Relaxed surfaces of CuAl (C2/m)

Miller indices refer to the conventional cell with roughly a = 12.1 Å, b = 4.1 Å, c = 6.9 Å, beta = 125.0°. A slab's termination, or an adsorbate's site, needn't be the most stable one. Unless it was free, the lattice is the bulk crystal's, which may come from another functional.

A (010) slab with O added as an adsorbate (Al20Cu20O), relaxed in RPBE with the first 20 atoms held:
41
Lattice="6.9907 0 0 0.0089 10.0168 0 0 0 20.3461" pbc="T T F"
Al 2.688 3.748 5.732
Al 0.004 5.008 5.717
Al 4.311 6.269 5.732
Cu 0 0 5.759
Cu 2.441 1.069 5.8
Cu 0.27 2.577 5.824
Cu 6.729 7.44 5.824
Cu 4.559 8.948 5.8
Al 4.933 1.544 5.881
Al 2.067 8.473 5.881
Al 0.851 1.185 7.841
Al 5.664 3.461 7.835
Al 1.336 6.556 7.835
Al 6.149 8.832 7.841
Al 3.495 0 7.899
Cu 3.388 2.45 7.937
Cu 1.182 3.923 7.917
Cu 3.5 5.008 7.866
Cu 5.818 6.094 7.917
Cu 3.611 7.567 7.937
Cu 6.99 0 9.888
Cu 0.106 2.544 9.942
Al 6.994 5.009 9.93
Cu 6.892 7.474 9.944
Cu 2.307 1.067 9.96
Al 4.82 1.54 10.002
Al 2.66 3.811 10.001
Al 4.338 6.206 10.001
Al 2.178 8.477 9.999
Cu 4.691 8.951 9.959
Al 5.541 3.494 11.944
Al 1.457 6.525 11.943
Cu 3.211 2.435 12.049
Cu 3.785 7.582 12.049
Al 3.49 -0.001 12.118
Cu 1.048 3.962 12.055
Cu 3.499 5.009 12.09
Cu 5.95 6.057 12.055
Al 0.843 1.356 12.18
Al 6.149 8.665 12.179
O 6.986 0.003 12.905

A (010) slab with O added as an adsorbate (Al20Cu20O), relaxed in RPBE with the first 20 atoms held:
41
Lattice="6.9907 0 0 0.0089 10.0168 0 0 0 20.3461" pbc="T T F"
Al 2.688 3.748 5.732
Al 0.004 5.008 5.717
Al 4.311 6.269 5.732
Cu 0 0 5.759
Cu 2.441 1.069 5.8
Cu 0.27 2.577 5.824
Cu 6.729 7.44 5.824
Cu 4.559 8.948 5.8
Al 4.933 1.544 5.881
Al 2.067 8.473 5.881
Al 0.851 1.185 7.841
Al 5.664 3.461 7.835
Al 1.336 6.556 7.835
Al 6.149 8.832 7.841
Al 3.495 0 7.899
Cu 3.388 2.45 7.937
Cu 1.182 3.923 7.917
Cu 3.5 5.008 7.866
Cu 5.818 6.094 7.917
Cu 3.611 7.567 7.937
Cu 2.344 1.06 9.949
Cu 0.125 2.566 9.898
Cu 6.851 7.465 9.87
Al 4.845 1.538 9.958
Al 2.672 3.786 9.99
Al 0.042 5.034 9.965
Al 4.358 6.189 9.994
Al 2.16 8.448 10.011
Cu 4.691 8.924 9.961
Cu 0.033 10.01 9.993
Cu 3.213 2.437 12.029
Al 5.542 3.426 11.964
Cu 1.047 3.973 12.032
Cu 3.742 7.584 11.965
Al 0.806 1.327 12.108
Cu 3.422 5.017 12.09
Cu 5.837 5.941 12.051
Al 3.523 0.005 12.162
Al 1.408 6.634 12.162
Al 6.248 8.878 12.178
O 0.058 7.492 12.998

A (010) slab with OH added as an adsorbate (Al20Cu20HO), relaxed in RPBE with the first 20 atoms held:
42
Lattice="6.9907 0 0 0.0089 10.0168 0 0 0 20.3461" pbc="T T F"
Al 2.688 3.748 5.732
Al 0.004 5.008 5.717
Al 4.311 6.269 5.732
Cu 0 0 5.759
Cu 2.441 1.069 5.8
Cu 0.27 2.577 5.824
Cu 6.729 7.44 5.824
Cu 4.559 8.948 5.8
Al 4.933 1.544 5.881
Al 2.067 8.473 5.881
Al 0.851 1.185 7.841
Al 5.664 3.461 7.835
Al 1.336 6.556 7.835
Al 6.149 8.832 7.841
Al 3.495 0 7.899
Cu 3.388 2.45 7.937
Cu 1.182 3.923 7.917
Cu 3.5 5.008 7.866
Cu 5.818 6.094 7.917
Cu 3.611 7.567 7.937
Cu 0 0 9.919
Cu 2.319 1.063 9.947
Cu 0.099 2.551 9.926
Al 0.005 5.008 9.941
Cu 6.902 7.465 9.923
Cu 4.683 8.953 9.948
Al 4.824 1.546 10.012
Al 2.656 3.806 10.007
Al 4.345 6.211 10.008
Al 2.176 8.472 10.013
Al 5.559 3.49 11.956
Al 1.442 6.526 11.955
Al 3.498 0 12.104
Al 0.891 1.395 12.082
Cu 3.246 2.438 12.059
Cu 1.059 3.967 12.073
Cu 3.501 5.008 12.097
Cu 5.943 6.049 12.074
Cu 3.756 7.578 12.061
Al 6.115 8.618 12.082
O 0.015 10.013 13.048
H 0.063 9.983 14.02
